Relaxed structures from a DFT study of Co substituting for Al at the Σ5 (310)[001] symmetric tilt grain boundary in θ-CuAl2

They can include metastable forms and reference structures, such as a clean host or a free molecule. Learned potentials proposed many of the starting structures, and made any amorphous part.

A slab (Al111CoCu56, net moment 1.6 μB), relaxed in r2SCAN with the first 28 atoms held:
168
Lattice="9.5995 0 0 -2.3999 9.4891 0 0 0 38.23" pbc="T T F"
Cu -1.171 4.779 16.171
Cu 1.175 4.779 16.171
Cu 3.628 4.779 16.171
Cu 5.974 4.779 16.171
Al 2.402 2.585 16.505
Al 7.201 2.585 16.505
Al 0.002 8.845 16.641
Al 4.801 8.845 16.641
Al 0.002 6.408 18.136
Al 4.801 6.408 18.136
Cu 1.198 1.093 18.152
Cu 3.605 1.093 18.152
Cu 5.998 1.093 18.152
Cu 8.405 1.093 18.152
Al 0.002 3.423 18.158
Al 4.801 3.423 18.158
Al 2.402 5.254 18.166
Al 7.201 5.254 18.166
Al 2.402 8.339 18.163
Al 7.201 8.339 18.163
Al 0.002 8.835 19.67
Al 4.801 8.835 19.67
Al 2.402 2.576 19.808
Al 7.201 2.576 19.808
Cu -1.171 4.767 20.154
Cu 1.176 4.767 20.154
Cu 3.628 4.767 20.154
Cu 5.975 4.767 20.154
Al 7.202 0.035 6.528
Al 2.415 0.087 6.537
Al -0.005 6.885 6.638
Cu 3.622 4.647 6.727
Cu 5.987 4.647 6.734
Al 4.805 6.801 6.676
Cu -1.194 4.729 6.817
Cu 1.203 4.735 6.812
Al 4.807 2.528 7.124
Al 0.009 2.631 7.237
Al 2.405 8.635 7.211
Al 7.212 8.658 7.211
Al 2.476 3.199 8.341
Al 7.137 3.185 8.337
Al 2.548 6.176 8.365
Al 7.066 6.185 8.359
Cu 3.61 0.938 8.637
Cu 6.012 0.914 8.628
Cu 8.397 0.945 8.619
Cu 1.215 0.967 8.63
Al 0.01 5.068 9.028
Al 0.006 8.234 9.006
Al 4.808 8.173 8.999
Co 4.804 5 9.201
Al 4.811 2.664 10.106
Al 0.004 2.591 10.159
Al 2.41 8.913 10.305
Al 7.205 8.922 10.295
Cu -1.199 6.681 10.549
Cu 1.215 6.676 10.553
Cu 3.611 6.711 10.622
Cu 6.008 6.716 10.618
Al 2.474 4.455 10.741
Al 7.141 4.453 10.732
Al 2.427 1.217 10.876
Al 7.187 1.229 10.872
Al 0.004 5.117 12.127
Al 0.008 8.318 12.117
Al 4.806 8.351 12.137
Al 4.808 5.108 12.16
Cu 1.214 2.89 12.376
Cu 3.607 2.864 12.404
Cu 6.005 2.869 12.403
Cu 8.401 2.894 12.38
Al 0.006 0.646 12.689
Al 4.806 0.634 12.695
Al 2.401 6.983 12.795
Al 7.217 6.985 12.792
Al 2.407 4.528 13.937
Al 7.196 4.53 13.937
Al 2.399 1.351 14.064
Al 7.209 1.354 14.063
Cu -1.193 8.605 14.37
Cu 1.2 8.599 14.373
Cu 3.606 8.604 14.385
Cu 6.002 8.606 14.379
Al 0.003 6.337 14.533
Al 4.802 6.343 14.545
Al 0.005 3.157 14.613
Al 4.804 3.152 14.627
Al -0.001 0.778 15.908
Al 4.799 0.77 15.914
Al 2.399 6.982 15.897
Al 7.204 6.984 15.896
Al 0.001 0.749 20.407
Al 4.801 0.749 20.408
Al 2.4 6.973 20.436
Al 7.201 6.972 20.435
Al 0.004 3.139 21.677
Al 4.805 3.14 21.677
Al 0.001 6.321 21.792
Al 4.802 6.321 21.792
Cu -1.193 8.582 21.955
Cu 1.199 8.581 21.958
Cu 3.607 8.582 21.954
Cu 5.999 8.582 21.957
Al 2.403 1.327 22.244
Al 7.204 1.327 22.246
Al 2.401 4.532 22.381
Al 7.201 4.532 22.381
Al 0.006 0.618 23.631
Al 4.805 0.617 23.631
Al 2.408 6.956 23.564
Al 7.208 6.956 23.565
Cu 1.207 2.861 23.894
Cu 3.604 2.864 23.892
Cu 6.006 2.861 23.895
Cu 8.403 2.864 23.893
Al 0.006 5.109 24.183
Al 4.806 5.109 24.183
Al 0.004 8.3 24.218
Al 4.804 8.299 24.216
Al 2.41 1.22 25.434
Al 7.21 1.22 25.433
Al 2.407 4.427 25.535
Al 7.207 4.427 25.535
Cu -1.189 6.677 25.813
Cu 1.208 6.676 25.809
Cu 3.611 6.677 25.812
Cu 6.008 6.676 25.809
Al 0.008 2.604 26.124
Al 4.808 2.604 26.124
Al 2.41 8.915 26.051
Al 7.21 8.915 26.052
Al 0.011 5.015 27.338
Al 4.81 5.015 27.338
Al 0.014 8.23 27.452
Al 4.813 8.23 27.452
Cu 1.216 0.978 27.672
Cu 3.607 0.979 27.671
Cu 6.016 0.978 27.672
Cu 8.407 0.979 27.67
Al 2.408 3.213 27.942
Al 7.208 3.213 27.942
Al 2.408 6.378 28.046
Al 7.207 6.378 28.047
Al 0.008 2.528 29.244
Al 4.808 2.529 29.244
Al 2.414 8.837 29.19
Al 7.214 8.837 29.191
Cu -1.186 4.749 29.588
Cu 1.204 4.749 29.586
Cu 3.613 4.75 29.587
Cu 6.004 4.749 29.587
Al 2.411 0.632 29.933
Al 7.211 0.631 29.932
Al 0.007 6.983 29.866
Al 4.808 6.983 29.866
Al 2.408 6.386 31.032
Al 7.208 6.385 31.034
Al 2.413 3.054 31.088
Al 7.213 3.053 31.089
Cu -1.201 8.52 31.421
Cu 1.22 8.52 31.419
Cu 3.599 8.52 31.421
Cu 6.02 8.519 31.42
Al 0.007 1.198 31.628
Al 4.809 1.198 31.627
Al 0.014 3.917 31.703
Al 4.814 3.917 31.703
